Relaxed point defects in K5Na24 (Cmmm)

Each is one defect in a periodic cell, named by the atoms that it adds and removes. Nearby atoms may have rearranged, and its site needn't be the most stable one. Unless it was free, the lattice is the bulk crystal's, which may come from another functional.

Cu in place of one K atom (CuK19Na96), relaxed in r2SCAN:
116
Lattice="10.6432 0 0 5.3216 0 10.233 2.6608 -47.959 0" pbc="T T T"
K 13.263 -47.563 0.003
K 8.004 -47.03 0.002
K 8.001 -42.457 -0.001
Na 10.91 -39.782 0.017
Na 2.674 -36.821 0.001
Na 7.996 -36.657 -0.001
Na 10.669 -33.91 0.011
Na 2.667 -31.117 0
Na 7.991 -31.147 0
Na 5.332 -28.331 0.002
Na 10.644 -28.331 -0.001
Na 2.664 -25.523 0.001
Na 7.986 -25.514 0.001
Na 5.321 -22.703 0.001
Na 10.647 -22.703 0.001
Na 2.659 -19.891 0.001
Na 7.983 -19.892 0.001
Na 5.321 -17.084 0.001
Na 10.641 -17.083 0.001
Na 2.657 -14.278 0.002
Na 7.979 -14.277 0.001
Na 5.317 -11.428 0.002
Na 10.638 -11.436 0.002
Na 2.652 -8.618 0.002
Na 7.978 -8.624 0.002
K 5.308 -5.245 0.004
K 10.635 -5.211 0.003
K 4.531 -43.927 1.798
K 11.167 -43.535 2.435
Na 8.004 -39.272 2.4
Na 13.377 -39.894 2.507
Na 10.721 -36.802 2.524
Na 5.278 -36.742 2.493
Na 7.999 -33.972 2.577
Na 13.309 -33.924 2.554
Na 5.336 -31.146 2.568
Na 10.645 -31.131 2.57
Na 7.986 -28.328 2.561
Na 13.311 -28.324 2.563
Na 5.324 -25.514 2.558
Na 10.648 -25.516 2.556
Na 2.662 -22.704 2.556
Na 7.984 -22.704 2.557
Na 5.321 -19.891 2.558
Na 10.644 -19.891 2.557
Na 2.658 -17.085 2.559
Na 7.981 -17.083 2.559
Na 5.319 -14.272 2.558
Na 10.639 -14.273 2.559
Na 2.657 -11.457 2.557
Na 7.977 -11.457 2.557
Na 5.315 -8.67 2.559
Na 10.638 -8.679 2.55
K 2.707 -2.209 2.609
K 7.92 -2.213 2.635
K 7.529 -42.536 4.481
K 7.965 -47.023 5.037
Na 10.652 -39.694 5.114
Na 5.332 -39.287 5.119
Na 8.04 -36.789 5.143
Na 13.266 -36.791 5.091
Na 5.331 -34 5.117
Na 10.652 -33.965 5.117
Na 7.985 -31.143 5.119
Na 13.315 -31.143 5.115
Na 5.328 -28.325 5.117
Na 10.649 -28.323 5.117
Na 7.986 -25.515 5.117
Na 13.307 -25.515 5.118
Na 5.323 -22.704 5.117
Na 10.645 -22.705 5.118
Na 7.983 -19.892 5.118
Na 13.304 -19.892 5.118
Na 5.32 -17.084 5.117
Na 10.641 -17.084 5.118
Na 7.979 -14.273 5.118
Na 13.3 -14.274 5.118
Na 5.316 -11.43 5.119
Na 10.639 -11.43 5.117
Na 7.976 -8.64 5.119
Na 13.297 -8.637 5.119
K 10.63 -5.272 5.087
K 13.331 -47.025 5.209
K 5.315 -5.272 5.152
K 13.763 -42.538 5.732
K 8.025 -2.198 7.624
K 13.24 -2.232 7.615
Na 7.928 -39.887 7.725
Na 10.588 -36.806 7.71
Na 16.03 -36.74 7.741
Na 13.309 -33.971 7.657
Na 7.995 -33.924 7.68
Na 10.657 -31.131 7.664
Na 15.966 -31.146 7.666
Na 7.986 -28.324 7.671
Na 13.311 -28.328 7.673
Na 10.645 -25.516 7.678
Na 15.97 -25.515 7.677
Na 7.984 -22.704 7.679
Na 13.305 -22.704 7.677
Na 5.322 -19.891 7.678
Na 10.642 -19.891 7.677
Na 7.98 -17.084 7.677
Na 13.303 -17.083 7.677
Na 5.318 -14.273 7.677
Na 10.64 -14.272 7.678
Na 7.978 -11.458 7.68
Na 13.298 -11.456 7.68
Na 5.317 -8.68 7.687
Na 10.636 -8.67 7.679
K 10.132 -43.51 7.79
Na 13.31 -39.279 7.831
K 16.771 -43.9 8.419
Cu 7.997 -41.653 10.232
Na 10.405 -39.79 10.22
Na 10.637 -33.911 10.222

Cu in place of one Na atom (CuK20Na95, net moment 0.2 μB), relaxed in r2SCAN:
116
Lattice="10.6432 0 0 5.3216 0 10.233 2.6608 -47.959 0" pbc="T T T"
K 2.897 -42.432 0
K 8.217 -42.436 0
Na 5.435 -39.163 0.001
Na 10.754 -39.154 0.001
Na 2.738 -36.397 0.001
Na 8.054 -36.396 0.001
Na 5.362 -33.603 0.001
Na 10.685 -33.603 0.001
Na 2.673 -30.846 0.001
Na 7.994 -30.846 0.001
Na 5.303 -28.089 0.001
Na 10.625 -28.09 0.001
Na 2.614 -25.327 0.001
Na 7.933 -25.328 0.001
Na 5.242 -22.559 0.001
Na 10.567 -22.564 0.001
Na 2.549 -19.789 0.001
Na 7.878 -19.8 0.001
Na 5.179 -17.073 0.001
Na 10.511 -17.038 0.001
Na 2.51 -14.34 0
Na 7.804 -14.337 0
Na 10.558 -11.608 0.001
Na 4.965 -11.387 0.001
Cu 2.268 -9.741 0.001
Na 7.878 -8.778 0
K 1.134 -6.125 0.002
K 5.874 -5.378 0.001
K 5.665 -0.142 0
K 0.317 -0.04 0.001
Na 4.2 -8.546 2.067
Na 10.93 -8.976 2.309
Na 7.779 -11.58 2.403
Na 2.484 -11.609 2.504
K 8.476 -2.928 2.535
K 5.601 -45.263 2.551
K 10.933 -45.272 2.565
Na 8.074 -39.112 2.558
Na 13.396 -39.113 2.559
Na 5.392 -36.372 2.558
Na 10.714 -36.371 2.559
Na 8.023 -33.606 2.559
Na 13.346 -33.606 2.558
Na 5.333 -30.847 2.559
Na 10.655 -30.846 2.56
Na 7.963 -28.087 2.559
Na 13.286 -28.089 2.558
Na 5.274 -25.326 2.558
Na 10.595 -25.327 2.558
Na 2.584 -22.567 2.556
Na 7.904 -22.563 2.558
Na 5.214 -19.81 2.562
Na 10.536 -19.801 2.561
Na 2.52 -17.032 2.579
Na 7.849 -17.044 2.572
Na 5.163 -14.297 2.564
Na 10.472 -14.288 2.608
K 2.937 -2.84 2.59
Na 7.832 -8.777 4.572
Na 5.134 -11.377 5.042
K 8.216 -42.436 5.113
K 13.538 -42.436 5.12
Na 5.433 -39.154 5.117
Na 10.754 -39.155 5.118
Na 8.056 -36.397 5.117
Na 13.378 -36.398 5.118
Na 5.363 -33.603 5.117
Na 10.685 -33.603 5.118
Na 7.994 -30.846 5.117
Na 13.315 -30.846 5.118
Na 5.303 -28.088 5.118
Na 10.625 -28.088 5.118
Na 7.934 -25.325 5.118
Na 13.256 -25.325 5.117
Na 5.243 -22.567 5.119
Na 10.565 -22.567 5.116
Na 7.876 -19.816 5.118
Na 13.197 -19.816 5.116
Na 5.186 -17.041 5.109
Na 10.507 -17.041 5.125
Na 7.817 -14.233 5.097
Na 13.138 -14.233 5.137
K 5.456 -5.706 5.085
K 10.777 -5.706 5.147
K 5.657 -0.092 5.065
Na 10.456 -11.378 5.192
K 10.979 -0.092 5.168
Na 13.153 -8.776 5.663
Na 5.15 -14.288 7.626
K 8.259 -2.84 7.643
K 10.923 -45.263 7.682
K 16.254 -45.272 7.669
Na 8.074 -39.113 7.676
Na 13.396 -39.112 7.677
Na 10.713 -36.372 7.678
Na 16.036 -36.371 7.676
Na 8.024 -33.606 7.677
Na 13.345 -33.606 7.677
Na 10.654 -30.847 7.676
Na 15.977 -30.846 7.675
Na 7.965 -28.089 7.677
Na 13.285 -28.087 7.676
Na 10.595 -25.326 7.677
Na 15.916 -25.327 7.677
Na 7.905 -22.567 7.678
Na 13.226 -22.563 7.677
Na 5.214 -19.801 7.673
Na 10.536 -19.81 7.673
Na 7.842 -17.032 7.655
Na 13.17 -17.044 7.662
Na 10.484 -14.297 7.67
Na 7.805 -11.609 7.73
K 13.798 -2.929 7.699
Na 13.101 -11.58 7.83
Na 5.609 -8.974 7.926
Na 9.522 -8.547 8.168
